Relaxed structures from a DFT study of these cases:
- Sn on In's site with added H near the interface of amorphous HfO2 on amorphous In2O3
- Sn on In's site near the interface of amorphous HfO2 on amorphous In2O3

They can include metastable forms and reference structures, such as a clean host or a free molecule. Learned potentials proposed many of the starting structures, and made any amorphous part.

A periodic cell (HHf40In51O158Sn, charge +4), relaxed in r2SCAN:
251
Lattice="11 0 0 0 11 0 0 0 26.2338" pbc="T T T"
O 7.761 3.791 0.023
O 10.887 9.535 0.036
Hf 7.711 8.165 0.224
Hf 5.798 5.413 0.346
O 9.54 7.172 0.269
O 5.832 9.456 0.331
O 4.039 6.359 0.444
O 0.002 4.619 0.469
In 1.886 5.681 0.489
O 1.036 0.868 0.614
In 9.795 0.275 0.651
O 7.701 0.962 0.757
O 2.719 3.703 1.011
O 2.761 9.725 1.153
In 4.185 8.24 1.256
In 5.707 0.348 1.433
In 0.757 2.931 1.431
O 3.765 1.301 1.623
O 6.681 7.048 1.598
O 8.695 9.403 1.646
O 9.897 2.029 1.931
In 10.788 8.329 1.875
O 1.626 7.253 2.004
In 7.906 2.879 2.053
O 5.597 4.583 2.144
In 2.117 0.193 2.494
O 6.093 2.018 2.68
In 4.195 3.083 2.721
O 1.013 4.781 2.957
O 0.22 10.181 3.103
O 8.191 4.695 3.191
O 1.344 1.978 3.34
O 4.359 7.448 3.293
In 7.551 9.246 3.318
O 5.662 10.199 3.296
In 6.308 6.061 3.464
In 10.133 5.357 3.579
In 2.398 6.405 3.724
O 10.086 7.467 3.727
In 10.282 1.471 3.968
O 8.252 1.975 4.089
O 3.499 4.522 4.2
O 7.15 7.651 4.478
O 2.723 10.529 4.507
In 6.362 0.957 4.577
O 4.332 2.015 4.665
In 1.571 3.615 4.693
In 4.322 9.028 4.755
O 10.406 3.482 4.852
In 0.836 9.528 5.012
O 7.968 10.44 4.955
O 2.312 8.007 5.178
In 8.149 3.735 5.26
O 6.324 5.09 5.4
O 1.336 5.576 5.637
In 8.935 7.561 5.594
O 9.179 5.536 5.718
O 10.739 0.503 5.762
In 4.78 3.717 5.84
In 3.245 0.84 6.099
O 6.697 2.473 6.201
O 5.18 10.724 6.177
O 1.788 2.47 6.453
O 10.412 8.866 6.468
O 4.665 7.907 6.562
In 9.016 10.519 6.686
In 10.749 4.92 6.932
In 2.703 6.73 6.898
In 6.028 6.318 7.169
O 7.623 7.876 7.207
O 4.157 5.171 7.304
Sn 0.388 1.482 7.528
O 4.198 2.298 7.464
O 9.915 2.966 7.596
O 1.854 10.891 7.555
In 6.009 1.305 7.774
In 5.779 9.277 7.851
O 7.45 10.741 8.108
O 1.444 4.789 8.234
O 10.195 0.079 8.401
O 10.164 6.341 8.412
O 1.773 7.64 8.487
In 0.369 9.164 8.542
In 2.993 3.552 8.577
O 7.33 5.064 8.558
O 4.714 10.882 8.939
In 8.319 7.073 9.062
O 5.91 7.556 9.07
H 0.033 3.991 9.217
O 1.44 2.023 9.33
In 8.638 3.313 9.294
O 6.643 2.317 9.518
In 2.684 0.211 9.555
In 0.889 6.099 9.711
O 9.567 8.819 9.658
O 10.478 4.169 9.999
In 8.627 10.729 10.012
In 6.041 4.434 10.116
O 4.074 4.025 10.231
O 1.37 9.85 10.359
O 9.317 1.703 10.638
In 5.584 0.77 10.751
O 6.61 9.915 10.835
O 7.91 7.249 11.138
In 5.624 7.915 11.127
In 0.342 2.616 11.168
O 7.853 4.173 11.241
O 3.51 7.331 11.237
O 3.608 0.999 11.268
O 0.445 7.079 11.435
O 1.67 4.651 11.451
O 5.721 5.819 11.683
In 9.68 8.216 11.765
In 1.96 8.544 11.87
In 3.648 5.327 11.958
O 8.955 10.206 12.082
O 6.654 1.17 12.442
In 8.254 2.509 12.424
In 7.66 5.783 12.654
O 1.068 1.527 12.824
O 10.223 3.571 12.826
In 0.258 5.394 12.892
In 3.115 2.096 12.956
O 4.416 3.635 13.116
In 7.036 10.205 13.092
O 5.765 8.57 13.187
O 9.496 6.685 13.337
O 0.174 8.961 13.256
O 3.054 9 13.571
In 10.166 10.715 13.706
O 9.225 1.52 14.027
O 7.184 3.396 14.174
O 1.514 3.99 14.233
O 3.989 6.032 14.191
O 6.696 5.918 14.489
O 3.627 0.931 14.587
Hf 0.149 2.587 14.574
O 0.842 6.449 14.641
Hf 4.46 8.045 14.734
O 8.772 9.284 14.668
In 2.13 10.397 14.735
Hf 5.362 4.221 14.799
Hf 10.381 7.772 15.038
O 6.819 0.268 15.097
O 0.448 0.528 15.203
Hf 2.42 5.457 15.51
Hf 7.917 2.169 15.616
O 9.672 3.466 15.694
O 0.895 8.916 15.79
O 3.576 3.798 15.919
O 6.145 8.331 15.888
O 9.202 6.269 16.06
O 3.722 9.735 16.081
Hf 4.842 0.606 16.195
O 5.865 2.523 16.248
Hf 7.141 6.675 16.283
O 3.201 7.213 16.292
Hf 7.927 10.07 16.408
O 9.12 0.67 16.586
O 0.963 2.466 16.579
O 5.685 5.281 16.67
O 9.575 8.671 17.033
Hf 9.387 4.655 17.293
Hf 2.204 8.611 17.317
O 1.782 5.052 17.381
O 8.2 8.243 17.382
Hf 0.038 0.9 17.474
O 8.002 3.165 17.488
O 6.215 10.684 17.488
O 3.551 1.069 17.639
Hf 2.582 3.134 17.664
Hf 6.247 3.975 18.036
O 0.734 7.441 18.114
O 0.888 10.214 18.108
O 7.672 5.623 18.19
O 4.435 3.349 18.567
O 10.643 4.481 18.775
O 8.538 10.256 18.863
O 1.475 1.687 18.982
O 10.012 1.667 19.052
Hf 10.286 8.732 19.094
O 3.141 9.192 19.081
O 6 7.955 19.193
Hf 6.564 9.82 19.242
Hf 1.271 5.856 19.343
Hf 2.93 0.24 19.503
O 2.17 3.924 19.639
O 3.183 6.386 19.574
O 9.075 7.361 19.88
O 6.13 4.55 20.07
O 4.947 10.703 20.07
Hf 0.232 3.002 20.168
Hf 7.2 6.487 20.178
Hf 4.046 7.843 20.44
Hf 8.951 0.642 20.499
Hf 4.126 3.708 20.537
O 10.5 10.1 20.528
O 7.198 1.867 20.606
O 0.486 7.636 20.578
O 3.692 1.744 20.82
O 7.227 10.349 21.134
O 0.314 5.016 21.151
O 8.477 5.215 21.236
O 1.963 10.825 21.28
O 9.589 2.554 21.377
O 5.527 6.868 21.382
Hf 5.668 0.856 21.67
Hf 7.479 3.579 21.829
Hf 9.916 6.63 21.854
Hf 0.904 9.199 21.861
O 1.105 2.559 22.011
O 3.218 4.762 21.966
O 7.855 7.654 22.02
O 2.834 8.182 21.998
O 5.393 2.92 22.179
O 9.261 0.26 22.484
O 10.043 8.608 22.707
O 4.25 0.003 22.801
Hf 2.471 1.154 22.888
Hf 8.098 9.626 22.949
Hf 1.341 4.531 23
O 6.448 4.919 23.093
O 0.76 6.594 23.098
Hf 10.228 1.895 23.347
Hf 6.433 6.926 23.332
O 6.765 0.451 23.563
O 8.192 2.915 23.556
Hf 4.455 4.473 23.612
O 6.187 8.953 23.647
O 0.793 0.675 23.848
O 3.017 2.895 23.838
O 4.523 6.535 23.818
O 9.346 6.33 23.899
O 1.217 9.121 23.885
O 10.783 3.772 24.018
Hf 2.639 7.382 23.989
O 2.521 5.293 24.501
Hf 5.023 10.363 24.585
Hf 10.496 7.936 24.724
O 8.615 9.095 24.847
O 3.127 0.501 24.91
O 3.549 8.946 25.003
O 9.346 1.288 25.094
Hf 7.397 1.881 25.127
O 6.905 6.634 25.327
In 9.432 4.842 25.381
O 5.07 3.885 25.458
O 5.479 1.149 25.645
O 1.288 7.369 25.595
Hf 1.781 10.181 25.621
In 3.587 2.308 25.898

A periodic cell (HHf40In51O158Sn, charge +2), relaxed in r2SCAN:
251
Lattice="11 0 0 0 11 0 0 0 26.2338" pbc="T T T"
O 7.77 3.698 0.008
O 10.875 9.506 0.013
Hf 7.718 8.119 0.21
Hf 5.744 5.384 0.341
O 9.545 7.151 0.264
O 5.818 9.42 0.32
O 10.982 4.588 0.46
In 1.86 5.653 0.471
O 4.002 6.327 0.492
In 9.804 0.238 0.637
O 1.041 0.852 0.588
O 7.706 0.905 0.752
O 2.71 3.661 1.009
O 2.727 9.704 1.113
In 4.161 8.234 1.233
In 5.712 0.315 1.414
In 0.749 2.906 1.426
O 3.772 1.263 1.613
O 6.682 7.024 1.604
O 8.691 9.361 1.647
In 10.776 8.296 1.845
O 9.893 1.991 1.911
O 1.608 7.236 1.99
In 7.906 2.862 2.053
O 5.617 4.55 2.148
In 2.104 0.168 2.46
O 6.092 1.988 2.665
In 4.189 3.056 2.707
O 1.039 4.778 2.951
O 0.199 10.182 3.105
O 8.23 4.681 3.213
O 1.361 1.958 3.331
O 4.356 7.459 3.273
In 7.548 9.222 3.321
O 5.666 10.188 3.304
In 6.388 6.014 3.453
In 10.174 5.343 3.632
In 2.429 6.389 3.689
O 10.114 7.458 3.743
In 10.284 1.415 3.94
O 8.251 1.951 4.083
O 3.503 4.51 4.196
O 7.189 7.617 4.484
O 2.704 10.533 4.52
In 6.37 0.952 4.583
O 4.344 2.014 4.667
In 1.555 3.61 4.696
In 4.308 9.034 4.734
O 10.402 3.423 4.767
In 0.828 9.505 5.006
O 7.973 10.417 4.957
O 2.306 7.982 5.142
In 8.24 3.7 5.311
O 6.398 5.079 5.403
In 8.966 7.527 5.605
O 1.307 5.549 5.659
O 10.741 0.514 5.777
In 4.825 3.732 5.818
O 9.288 5.508 5.806
In 3.237 0.862 6.114
O 6.73 2.466 6.211
O 5.163 10.751 6.19
O 1.783 2.539 6.495
O 4.691 7.935 6.527
O 10.419 8.863 6.486
In 9.018 10.515 6.695
In 2.72 6.715 6.867
In 10.842 4.987 7.14
In 6.061 6.357 7.149
O 7.663 7.862 7.225
O 4.224 5.202 7.255
O 4.211 2.338 7.445
Sn 0.37 1.53 7.545
O 9.921 3.037 7.595
O 1.859 10.981 7.599
In 6.01 1.346 7.81
In 5.722 9.339 7.859
O 7.439 10.768 8.089
O 1.642 5.045 8.295
O 10.188 0.117 8.409
O 1.891 7.819 8.4
In 2.989 3.564 8.558
O 7.327 5.137 8.594
O 10.275 6.382 8.605
In 0.357 9.178 8.593
O 4.69 10.949 8.978
In 8.373 7.11 9.08
O 5.843 7.629 9.058
O 1.424 2.126 9.331
In 8.612 3.373 9.322
O 6.616 2.383 9.539
In 2.655 0.288 9.617
H 10.327 5.248 9.58
O 9.543 8.884 9.669
In 1.554 6.324 9.906
In 8.618 10.806 10.024
O 10.23 4.401 10.134
In 6.005 4.532 10.148
O 4.029 4.168 10.212
O 1.375 9.881 10.401
O 9.317 1.799 10.638
In 5.574 0.829 10.818
O 6.648 10.002 10.795
In 0.335 2.874 11.111
O 3.21 7.208 11.105
O 7.894 7.277 11.134
In 5.738 8.012 11.1
O 3.595 1.135 11.292
O 7.714 4.24 11.337
O 0.401 7.137 11.424
O 1.652 4.698 11.502
O 5.662 5.965 11.698
In 9.651 8.251 11.8
In 1.903 8.616 11.986
In 3.66 5.338 12.075
O 8.986 10.26 12.067
O 6.706 1.19 12.469
In 8.254 2.595 12.455
In 7.606 5.859 12.75
O 0.993 1.629 12.757
O 10.205 3.67 12.855
In 0.168 5.511 12.909
In 3.042 2.193 13.028
O 4.465 3.653 13.146
O 5.792 8.642 13.121
In 7.113 10.259 13.209
O 0.179 9.012 13.302
O 9.439 6.788 13.393
O 3.149 9.072 13.545
In 10.25 10.839 13.611
O 9.248 1.594 14.03
O 3.937 6.089 14.148
O 7.199 3.491 14.205
O 1.572 3.988 14.214
O 3.663 0.993 14.596
Hf 0.141 2.654 14.577
O 6.634 6.034 14.578
O 8.793 9.386 14.634
O 0.75 6.44 14.719
Hf 4.536 8.088 14.74
In 2.246 10.438 14.832
Hf 5.392 4.296 14.853
O 6.884 0.35 15.136
O 0.503 0.551 15.154
Hf 10.436 7.987 15.158
Hf 2.401 5.509 15.52
Hf 7.94 2.206 15.642
O 9.687 3.622 15.655
O 1.196 8.836 15.706
O 6.244 8.463 15.771
O 3.575 3.867 15.933
O 3.873 9.743 16.073
Hf 4.923 0.627 16.208
O 9.185 6.515 16.24
O 5.893 2.601 16.277
O 3.349 7.192 16.322
Hf 7.136 6.832 16.468
Hf 8.056 10.054 16.494
O 9.143 0.802 16.585
O 0.91 2.465 16.587
O 5.697 5.348 16.732
O 9.999 9.278 16.876
Hf 9.391 4.729 17.287
Hf 0.096 0.811 17.417
O 1.721 5.071 17.368
Hf 2.265 8.531 17.381
O 8.042 3.222 17.492
O 6.248 10.727 17.485
O 3.644 1.172 17.624
Hf 2.566 3.143 17.659
O 7.792 8.362 17.768
O 1.488 10.423 17.869
Hf 6.247 3.98 18.035
O 0.656 7.486 18.103
O 7.652 5.612 18.254
O 4.396 3.443 18.564
O 10.601 4.46 18.79
Hf 9.927 8.622 18.828
O 8.488 10.37 18.816
O 10.063 1.581 19.046
O 1.483 1.692 18.953
Hf 6.568 9.681 19.137
O 3.157 9.067 19.185
Hf 2.913 0.167 19.375
Hf 1.198 5.837 19.361
O 5.82 7.85 19.358
O 3.132 6.292 19.548
O 2.122 3.908 19.642
O 9.045 7.207 19.905
O 4.955 10.728 19.914
Hf 0.223 2.943 20.145
O 6.13 4.467 20.096
Hf 7.139 6.407 20.21
O 10.504 9.921 20.249
Hf 8.937 0.601 20.436
Hf 4.085 3.675 20.534
Hf 4.015 7.688 20.488
O 7.199 1.805 20.602
O 0.489 7.436 20.616
O 3.662 1.708 20.79
O 7.185 10.251 21.068
O 0.273 4.915 21.188
O 1.922 10.768 21.214
O 8.423 5.14 21.29
O 9.571 2.493 21.362
Hf 5.615 0.786 21.534
O 5.467 6.659 21.476
Hf 0.844 9.106 21.715
Hf 7.444 3.498 21.844
Hf 9.9 6.532 21.833
O 1.079 2.472 22.003
O 3.185 4.723 21.987
O 7.792 7.596 22.001
O 2.782 8.096 22.024
O 5.365 2.855 22.16
O 9.327 0.128 22.388
O 10.015 8.524 22.629
O 4.259 10.927 22.742
Hf 2.465 1.07 22.824
Hf 8.056 9.556 22.892
Hf 1.316 4.445 23.016
O 6.444 4.801 23.195
O 0.691 6.479 23.172
Hf 10.224 1.797 23.303
Hf 6.434 6.827 23.349
O 6.789 0.344 23.547
O 8.205 2.814 23.548
Hf 4.435 4.401 23.623
O 6.159 8.857 23.645
O 2.988 2.825 23.82
O 1.162 9.058 23.809
O 0.81 0.612 23.854
O 9.275 6.271 23.899
O 4.516 6.455 23.899
O 10.767 3.66 24.033
Hf 2.612 7.322 23.972
O 2.49 5.226 24.524
Hf 5.023 10.311 24.538
Hf 10.479 7.873 24.67
O 8.601 9.012 24.797
O 3.14 0.435 24.865
O 9.34 1.15 25.044
O 3.522 8.898 24.969
Hf 7.406 1.775 25.1
In 9.412 4.756 25.347
O 6.895 6.575 25.36
O 5.009 3.84 25.497
Hf 1.752 10.126 25.534
O 5.476 1.095 25.615
O 1.281 7.368 25.591
In 3.548 2.238 25.881

A periodic cell (HHf40In51O158Sn, charge +2), relaxed in r2SCAN:
251
Lattice="11 0 0 0 11 0 0 0 26.2338" pbc="T T T"
O 7.758 3.736 0.015
Hf 7.689 8.145 0.232
O 9.555 7.159 0.253
O 5.804 9.399 0.32
O 0.008 4.627 0.45
Hf 5.818 5.364 0.375
In 1.911 5.645 0.414
O 4.065 6.309 0.462
O 1.041 0.899 0.562
In 9.804 0.249 0.68
O 7.707 0.921 0.766
O 2.716 3.676 1.009
O 2.697 9.771 1.091
In 4.044 8.226 1.186
In 5.723 0.294 1.432
In 0.745 2.941 1.412
O 3.783 1.273 1.606
O 6.779 6.959 1.607
In 10.83 8.247 1.734
O 8.681 9.366 1.653
O 9.895 2.035 1.895
O 1.774 7.293 1.893
In 7.9 2.868 2.058
O 5.618 4.566 2.196
In 2.095 0.224 2.456
O 6.08 1.987 2.672
In 4.188 3.059 2.71
O 1.028 4.881 2.97
O 0.124 10.342 3.038
O 8.239 4.694 3.184
O 4.435 7.477 3.245
O 1.389 2.032 3.314
O 5.715 10.172 3.316
In 7.645 9.23 3.406
In 6.435 6.054 3.49
In 10.152 5.446 3.644
In 2.517 6.368 3.595
O 10.39 7.603 3.754
In 10.305 1.449 3.925
O 8.246 1.948 4.065
O 3.489 4.508 4.191
O 7.478 7.553 4.492
O 2.627 10.507 4.492
In 6.341 0.96 4.59
O 4.303 2.007 4.672
O 10.403 3.452 4.738
In 1.528 3.659 4.705
In 4.287 9.079 4.687
In 0.712 9.274 4.751
O 2.314 7.943 5.017
O 7.886 10.46 5.03
In 8.219 3.695 5.263
O 6.342 5.12 5.443
O 9.259 5.494 5.648
O 1.311 5.548 5.745
O 10.637 0.713 5.838
In 4.794 3.736 5.816
In 9.015 7.501 5.968
In 3.17 0.856 6.102
O 6.702 2.484 6.201
O 5.096 10.755 6.196
O 10.43 9.032 6.421
O 1.762 2.622 6.546
O 4.634 7.948 6.477
In 9.008 10.661 6.696
In 2.702 6.809 6.785
In 10.771 5.022 7.084
O 4.082 5.212 7.234
In 5.944 6.37 7.208
O 7.456 7.968 7.307
O 4.176 2.369 7.451
O 1.837 0.043 7.62
Sn 0.336 1.585 7.574
O 9.877 3.111 7.647
In 5.971 1.39 7.829
In 5.695 9.358 7.848
O 9.973 6.745 7.931
O 7.418 10.843 8.114
O 1.883 7.795 8.391
O 10.178 0.149 8.453
In 2.896 3.628 8.483
O 1.349 4.979 8.523
In 0.335 9.178 8.545
O 7.274 5.188 8.62
O 4.674 10.983 8.998
In 8.313 7.141 9.099
O 5.621 7.645 9.077
O 1.379 2.159 9.367
In 8.601 3.459 9.361
H 10.987 4.69 9.509
In 2.635 0.344 9.619
O 6.553 2.446 9.569
O 9.537 8.894 9.664
In 1.836 6.366 9.969
In 8.599 10.826 10.018
O 3.93 4.436 10.095
In 5.954 4.53 10.167
O 10.284 4.495 10.164
O 1.383 9.89 10.364
O 9.282 1.844 10.645
In 5.543 0.836 10.837
O 6.619 10.003 10.821
In 0.289 2.837 11.15
O 7.869 7.321 11.129
In 5.647 8.022 11.113
O 3.313 7.307 11.213
O 3.568 1.231 11.293
O 7.742 4.271 11.313
O 0.461 7.176 11.343
O 1.7 4.731 11.572
O 5.679 5.956 11.728
In 9.678 8.27 11.758
In 1.895 8.692 11.995
In 3.689 5.352 12.145
O 8.992 10.277 12.052
O 6.702 1.193 12.469
In 8.228 2.615 12.466
In 7.613 5.899 12.737
O 0.949 1.591 12.774
In 0.172 5.548 12.848
O 10.211 3.697 12.869
In 3 2.242 13.072
O 4.497 3.648 13.142
O 5.782 8.635 13.138
In 7.113 10.252 13.188
O 9.46 6.812 13.346
O 0.171 9.024 13.29
O 3.143 9.124 13.558
In 10.256 10.863 13.593
O 9.241 1.609 14.031
O 7.196 3.482 14.206
O 1.625 3.921 14.218
O 3.965 6.095 14.18
O 3.652 1.018 14.612
Hf 0.13 2.664 14.596
O 6.685 6.018 14.589
O 8.793 9.387 14.626
O 0.754 6.418 14.689
Hf 4.519 8.122 14.758
Hf 5.407 4.304 14.863
In 2.236 10.467 14.866
O 6.882 0.353 15.13
Hf 10.44 7.992 15.145
O 0.482 0.558 15.173
Hf 2.401 5.506 15.523
Hf 7.939 2.209 15.648
O 9.681 3.634 15.66
O 1.198 8.828 15.696
O 6.232 8.462 15.779
O 3.589 3.878 15.945
O 3.872 9.756 16.085
Hf 4.927 0.644 16.208
O 9.198 6.529 16.234
O 5.897 2.61 16.283
O 3.333 7.197 16.324
Hf 7.141 6.84 16.467
Hf 8.059 10.062 16.484
O 9.136 0.812 16.59
O 0.902 2.473 16.601
O 5.7 5.36 16.736
O 10.007 9.297 16.867
Hf 9.391 4.743 17.291
Hf 0.089 0.816 17.425
O 1.712 5.074 17.361
Hf 2.254 8.532 17.389
O 8.043 3.234 17.497
O 6.251 10.736 17.481
O 3.646 1.186 17.627
Hf 2.568 3.147 17.665
O 7.804 8.376 17.761
O 1.497 10.435 17.852
Hf 6.25 3.993 18.042
O 0.645 7.49 18.098
O 7.657 5.627 18.254
O 4.4 3.451 18.569
O 10.599 4.469 18.792
Hf 9.917 8.634 18.817
O 8.489 10.383 18.817
O 1.482 1.696 18.96
O 10.058 1.596 19.051
Hf 6.571 9.694 19.134
O 3.154 9.082 19.182
O 5.823 7.864 19.347
Hf 2.916 0.176 19.375
Hf 1.195 5.845 19.36
O 3.127 6.313 19.531
O 2.125 3.917 19.64
O 9.038 7.225 19.906
O 4.959 10.742 19.912
Hf 0.223 2.952 20.148
O 6.133 4.478 20.099
Hf 7.136 6.42 20.216
O 10.509 9.934 20.234
Hf 8.938 0.613 20.442
Hf 4.092 3.683 20.541
Hf 4.016 7.7 20.479
O 7.204 1.819 20.607
O 0.486 7.444 20.606
O 3.662 1.718 20.796
O 7.188 10.264 21.068
O 0.274 4.921 21.184
O 1.921 10.784 21.212
O 8.427 5.146 21.282
O 9.575 2.501 21.373
Hf 5.621 0.795 21.537
O 5.464 6.674 21.464
Hf 0.84 9.12 21.7
Hf 9.899 6.54 21.825
Hf 7.447 3.511 21.852
O 1.082 2.485 22.004
O 3.188 4.735 21.983
O 7.786 7.601 22.005
O 2.777 8.119 22.008
O 5.37 2.865 22.164
O 9.335 0.135 22.393
O 10.01 8.535 22.612
O 4.264 10.933 22.738
Hf 2.478 1.091 22.816
Hf 8.055 9.566 22.895
Hf 1.317 4.454 23.008
O 0.7 6.494 23.15
O 6.441 4.823 23.188
Hf 10.223 1.808 23.318
Hf 6.419 6.85 23.354
O 6.793 0.36 23.55
O 8.207 2.827 23.559
Hf 4.436 4.423 23.633
O 6.149 8.879 23.63
O 2.99 2.846 23.819
O 1.153 9.079 23.795
O 0.823 0.631 23.862
O 9.288 6.277 23.891
O 4.497 6.486 23.863
O 10.771 3.673 24.038
Hf 2.599 7.349 23.953
O 2.496 5.244 24.513
Hf 5.021 10.32 24.544
Hf 10.469 7.887 24.65
O 3.156 0.463 24.847
O 8.592 9.01 24.792
O 3.5 8.917 24.978
O 9.341 1.152 25.058
Hf 7.409 1.779 25.107
In 9.421 4.783 25.358
O 6.89 6.599 25.353
O 5.028 3.844 25.495
Hf 1.73 10.191 25.504
O 5.488 1.086 25.63
O 1.259 7.364 25.571
In 3.568 2.252 25.885
O 10.871 9.529 26.229

A periodic cell (HHf40In51O158Sn, charge +2), relaxed in r2SCAN:
251
Lattice="11 0 0 0 11 0 0 0 26.2338" pbc="T T T"
O 7.648 3.663 0.01
O 10.88 9.466 0.023
Hf 5.748 5.358 0.343
O 9.527 7.158 0.343
Hf 7.694 8.106 0.261
O 5.767 9.393 0.344
O 0.983 0.806 0.537
O 3.998 6.311 0.461
In 9.69 0.133 0.63
In 1.9 5.631 0.614
O 7.623 0.872 0.734
O 10.616 4.532 0.723
O 2.539 3.613 0.869
O 2.79 9.861 1.044
In 4.001 8.215 1.24
In 0.657 2.759 1.273
In 5.636 0.278 1.449
O 3.732 1.344 1.636
O 6.675 6.957 1.568
O 8.673 9.383 1.686
O 9.824 1.852 1.907
In 10.888 8.351 1.877
In 7.843 2.798 2.029
O 1.858 7.469 1.985
O 5.499 4.564 2.153
In 2.09 0.198 2.468
O 6.046 1.958 2.688
In 4.159 3.08 2.779
O 1.214 5.034 2.756
In 10.103 5.239 2.761
O 8.121 4.697 3.054
O 0.306 10.106 3.153
O 1.312 2.028 3.266
O 4.427 7.494 3.3
In 6.313 6.095 3.424
In 7.608 9.293 3.433
O 5.705 10.218 3.38
O 10.227 7.196 3.54
In 2.435 6.537 3.77
In 10.235 1.481 3.971
O 8.22 2.044 4.095
O 3.439 4.591 4.251
O 10.34 3.635 4.367
O 7.444 7.558 4.437
In 1.427 3.806 4.51
O 2.816 10.604 4.5
In 6.383 1.048 4.643
O 4.329 2.152 4.728
In 4.368 9.084 4.75
O 8.039 10.561 4.982
In 0.988 9.657 5.136
In 8.22 3.847 5.181
O 6.394 5.166 5.304
O 2.435 8.014 5.31
In 9.287 7.275 5.463
O 10.771 0.479 5.707
O 1.208 5.574 5.737
In 4.793 3.876 5.911
In 3.305 0.955 6.122
O 6.675 2.643 6.212
O 9.105 5.393 6.209
O 5.245 10.995 6.271
O 1.601 2.592 6.351
O 10.58 8.747 6.392
O 4.996 8.188 6.505
In 8.901 10.122 6.769
H 1.898 3.307 6.965
In 2.691 6.546 6.989
In 6.278 6.546 6.986
O 8.008 8.021 7.123
O 4.445 5.472 7.198
In 10.803 4.87 7.275
O 1.904 10.994 7.426
Sn 0.259 1.353 7.514
O 9.884 2.874 7.495
O 4.071 2.463 7.561
In 5.996 1.481 7.782
In 5.744 9.455 7.984
O 1.792 4.657 8.188
O 7.41 10.843 8.161
O 10.178 10.868 8.337
O 10.409 6.625 8.491
O 7.467 5.199 8.567
O 1.958 7.53 8.624
In 0.293 8.777 8.591
O 6.148 7.681 9.041
O 4.624 10.972 9.004
In 8.405 7.128 9.094
In 3.007 3.251 9.22
O 1.289 1.907 9.3
In 8.697 3.425 9.286
In 2.586 0.149 9.525
O 6.573 2.478 9.534
O 10.518 4.284 9.845
In 1.033 5.872 9.81
O 9.541 8.853 9.774
In 8.607 10.765 10.03
O 4.157 4.566 10.148
In 6.146 4.672 10.11
O 1.349 9.766 10.324
O 9.256 1.759 10.602
In 5.519 0.931 10.768
O 6.556 10.052 10.828
O 3.512 1.611 10.939
In 0.217 2.758 11.103
In 5.736 8.003 11.142
O 7.967 7.272 11.197
O 7.883 4.268 11.266
O 3.61 7.445 11.264
O 1.766 4.578 11.483
O 0.51 7.039 11.471
O 5.814 5.944 11.783
In 9.715 8.226 11.858
In 1.984 8.543 11.905
In 3.745 5.478 12.04
O 8.935 10.251 12.1
In 8.207 2.591 12.423
O 6.6 1.254 12.453
O 0.993 1.615 12.749
O 10.201 3.67 12.831
In 7.713 5.843 12.785
In 2.983 2.335 12.993
In 0.261 5.456 12.974
O 4.457 3.727 13.123
O 5.821 8.657 13.188
In 7.048 10.312 13.156
O 0.206 9.013 13.271
O 9.533 6.756 13.453
O 3.13 9.118 13.527
In 10.196 10.793 13.658
O 9.23 1.599 13.999
O 7.194 3.494 14.156
O 1.555 3.985 14.222
O 3.991 6.116 14.185
O 3.65 1.04 14.507
Hf 0.111 2.636 14.584
O 6.745 6.002 14.625
Hf 4.519 8.142 14.735
O 8.822 9.34 14.685
Hf 5.401 4.327 14.83
O 0.81 6.454 14.753
In 2.224 10.478 14.774
O 6.882 0.352 15.106
O 0.471 0.554 15.154
Hf 10.457 7.971 15.188
Hf 7.919 2.223 15.619
O 9.668 3.639 15.637
Hf 2.444 5.53 15.556
O 1.188 8.877 15.707
O 6.201 8.45 15.83
O 3.57 3.86 15.927
O 3.854 9.796 16.036
Hf 4.895 0.646 16.167
O 5.884 2.623 16.241
O 9.223 6.543 16.296
O 3.336 7.226 16.342
Hf 7.128 6.839 16.479
Hf 8.054 10.071 16.497
O 9.117 0.833 16.571
O 0.876 2.453 16.592
O 5.665 5.368 16.736
O 10.033 9.391 16.934
Hf 9.381 4.732 17.289
Hf 0.062 0.779 17.423
O 1.727 5.074 17.382
Hf 2.237 8.549 17.389
O 8.017 3.235 17.474
O 6.226 10.746 17.458
O 3.621 1.178 17.594
Hf 2.544 3.131 17.653
O 7.823 8.383 17.773
O 1.49 10.431 17.897
Hf 6.221 3.99 18.023
O 0.638 7.496 18.114
O 7.635 5.615 18.258
O 4.379 3.425 18.566
O 10.59 4.451 18.791
Hf 9.895 8.628 18.836
O 8.45 10.401 18.83
O 1.469 1.689 18.958
O 10.047 1.566 19.064
Hf 6.54 9.703 19.126
O 3.177 9.071 19.179
Hf 2.902 0.168 19.375
Hf 1.187 5.831 19.37
O 5.822 7.863 19.372
O 2.105 3.9 19.647
O 3.116 6.294 19.565
O 9.03 7.195 19.921
O 4.952 10.771 19.901
O 6.114 4.459 20.095
Hf 0.207 2.934 20.151
Hf 7.122 6.402 20.217
O 10.462 9.902 20.283
Hf 8.922 0.588 20.46
Hf 4.071 3.666 20.536
Hf 3.997 7.691 20.505
O 7.196 1.797 20.635
O 0.477 7.424 20.636
O 3.622 1.704 20.825
O 7.164 10.232 21.084
O 0.25 4.891 21.199
O 1.904 10.734 21.207
O 8.408 5.123 21.294
O 9.558 2.478 21.397
O 5.447 6.653 21.475
Hf 5.61 0.774 21.555
Hf 0.822 9.081 21.749
Hf 9.887 6.513 21.84
Hf 7.435 3.492 21.867
O 1.043 2.45 22.02
O 3.161 4.713 21.979
O 7.778 7.571 22.028
O 2.756 8.079 22.049
O 5.359 2.845 22.168
O 9.305 0.112 22.421
O 9.993 8.49 22.659
O 4.252 10.884 22.735
Hf 2.472 1.056 22.794
Hf 8.048 9.527 22.908
Hf 1.31 4.414 23.032
O 6.425 4.8 23.201
O 0.681 6.44 23.17
Hf 10.22 1.767 23.321
Hf 6.396 6.826 23.363
O 6.769 0.354 23.55
O 8.227 2.868 23.607
Hf 4.408 4.397 23.621
O 6.143 8.858 23.654
O 0.802 0.55 23.828
O 2.972 2.811 23.786
O 9.277 6.21 23.924
O 4.483 6.456 23.888
O 1.119 8.976 23.868
Hf 2.565 7.272 24.005
O 10.821 3.596 24.16
O 2.489 5.19 24.517
Hf 4.98 10.27 24.565
Hf 10.446 7.808 24.724
O 3.123 0.447 24.818
O 8.582 8.986 24.825
O 3.461 8.879 24.983
O 9.306 1.125 25.059
Hf 7.355 1.733 25.092
In 9.289 4.635 25.281
O 6.894 6.567 25.352
O 4.973 3.826 25.486
Hf 1.713 10.177 25.495
O 5.427 1.06 25.627
O 1.204 7.192 25.643
In 3.547 2.235 25.859
